Relaxed crystal structures

AgBiW2O8 (I-4), relaxed in r2SCAN:
{"group": "I-4", "cell": {"a": 5.311, "c": 11.47}, "sites": [["Ag", "2b", 0, 0, 0.5], ["Bi", "2d", 0, 0.5, 0.75], ["W", "2a", 0, 0, 0], ["W", "2c", 0, 0.5, 0.25], ["O", "8g", 0.2371, 0.1457, 0.0883], ["O", "8g", 0.8408, 0.7372, 0.333]]}

BiIrWO6 (Pna21), relaxed in r2SCAN:
{"group": "Pna2_1", "cell": {"a": 11.333, "b": 5.324, "c": 7.525}, "sites": [["Bi", "4a", 0.4617, 0.0635, 0.25], ["W", "4a", 0.3537, 0.5596, 0.5013], ["Ir", "4a", 0.3673, 0.5553, 1.0009], ["O", "4a", 0.2827, 0.8573, 0.4486], ["O", "4a", 0.268, 0.8577, 0.0529], ["O", "4a", 0.518, 0.7351, 0.466], ["O", "4a", 0.5251, 0.7322, 0.0349], ["O", "4a", 0.617, 0.3279, 0.2459], ["O", "4a", 0.362, 0.4503, 0.2595]]}

BiIrWO6 (P312), relaxed in r2SCAN:
{"group": "P312", "cell": {"a": 5.172, "c": 5.107}, "sites": [["Bi", "1a", 0, 0, 0], ["Ir", "1d", "1/3", "2/3", 0.5], ["W", "1f", "2/3", "1/3", 0.5], ["O", "6l", 0.3684, 0.0171, 0.2846]]}

Bi3Rh3W5O24 (P1), relaxed in r2SCAN:
{"group": "P1", "cell": {"a": 11.086, "b": 5.365, "c": 7.478, "alpha": 89.09, "beta": 90.23, "gamma": 89.94}, "sites": [["Bi", "1a", 0.538, 0.937, 0.75], ["Bi", "1a", 0.956, 0.4315, 0.2601], ["Bi", "1a", 0.0384, 0.5459, 0.7487], ["W", "1a", 0.3526, 0.562, 0.5], ["W", "1a", 0.6457, 0.4337, 0.0329], ["W", "1a", 0.8472, 0.9346, 0.5179], ["W", "1a", 0.1438, 0.0393, 0.0231], ["W", "1a", 0.3716, 0.5331, 0.0113], ["Rh", "1a", 0.6241, 0.4449, 0.5236], ["Rh", "1a", 0.8657, 0.9481, 0.0139], ["Rh", "1a", 0.1303, 0.0598, 0.5202], ["O", "1a", 0.2748, 0.8535, 0.4765], ["O", "1a", 0.7099, 0.1393, 0.959], ["O", "1a", 0.78, 0.6416, 0.4649], ["O", "1a", 0.2226, 0.3572, 0.97], ["O", "1a", 0.271, 0.8499, 0.0759], ["O", "1a", 0.7192, 0.1238, 0.5754], ["O", "1a", 0.7759, 0.6283, 0.0699], ["O", "1a", 0.2211, 0.3758, 0.5685], ["O", "1a", 0.5124, 0.7322, 0.4902], ["O", "1a", 0.4694, 0.268, 0.9762], ["O", "1a", 0.0159, 0.7703, 0.4833], ["O", "1a", 0.9778, 0.2449, 0.9803], ["O", "1a", 0.514, 0.7141, 0.0521], ["O", "1a", 0.4649, 0.2905, 0.573], ["O", "1a", 0.0264, 0.7773, 0.0565], ["O", "1a", 0.97, 0.2427, 0.5543], ["O", "1a", 0.6216, 0.3627, 0.2642], ["O", "1a", 0.3682, 0.6679, 0.7778], ["O", "1a", 0.1159, 0.1682, 0.2604], ["O", "1a", 0.8825, 0.8304, 0.7616], ["O", "1a", 0.3528, 0.4722, 0.2637], ["O", "1a", 0.6328, 0.5611, 0.7794], ["O", "1a", 0.8578, 0.0553, 0.2757], ["O", "1a", 0.1401, 0.9742, 0.7803]]}

TlBiW2O8 (C2/c), relaxed in r2SCAN:
{"group": "C2/c", "cell": {"a": 10.852, "b": 10.709, "c": 7.618, "beta": 130.9}, "sites": [["Tl", "4e", 0, 0.2087, 0.25], ["Bi", "4e", 0, 0.7779, 0.25], ["W", "8f", 0.194, 0.4993, 0.7314], ["O", "8f", 0.0218, 0.3948, 0.9737], ["O", "8f", 0.1317, 0.0803, 0.6904], ["O", "8f", 0.1889, 0.4323, 0.4404], ["O", "8f", 0.2256, 0.1545, 0.1348]]}

BiIrWO6 (P21/c), relaxed in r2SCAN:
{"group": "P2_1/n", "cell": {"a": 5.359, "b": 11.307, "c": 7.526, "beta": 92.18}, "sites": [["Bi", "4e", 0.0651, 0.4608, 0.2463], ["W", "4e", 0.5627, 0.3555, 0.5012], ["Ir", "4e", 0.5573, 0.3659, 0.0016], ["O", "4e", 0.8536, 0.2826, 0.4541], ["O", "4e", 0.8623, 0.2662, 0.0522], ["O", "4e", 0.7265, 0.5202, 0.468], ["O", "4e", 0.7401, 0.5238, 0.0319], ["O", "4e", 0.3265, 0.6164, 0.2514], ["O", "4e", 0.45, 0.3623, 0.2572]]}

BiCuW2O8 (C2/c), relaxed in r2SCAN:
{"group": "C2/c", "cell": {"a": 10.787, "b": 10.595, "c": 7.722, "beta": 131.24}, "sites": [["Cu", "4d", 0.25, 0.25, 0.5], ["Bi", "4e", 0, 0.7761, 0.25], ["W", "8f", 0.1943, 0.5032, 0.7377], ["O", "8f", 0.0264, 0.3987, 0.9683], ["O", "8f", 0.1301, 0.0736, 0.6948], ["O", "8f", 0.191, 0.4173, 0.4436], ["O", "8f", 0.234, 0.1528, 0.1298]]}

BiAuW2O8 (C2/c), relaxed in r2SCAN:
{"group": "C2/c", "cell": {"a": 10.663, "b": 10.961, "c": 7.697, "beta": 131.44}, "sites": [["Au", "4d", 0.25, 0.25, 0.5], ["Bi", "4e", 0, 0.7758, 0.25], ["W", "8f", 0.1965, 0.5011, 0.7362], ["O", "8f", 0.026, 0.3996, 0.9734], ["O", "8f", 0.1267, 0.0744, 0.6915], ["O", "8f", 0.1916, 0.4284, 0.4488], ["O", "8f", 0.2312, 0.1488, 0.1241]]}
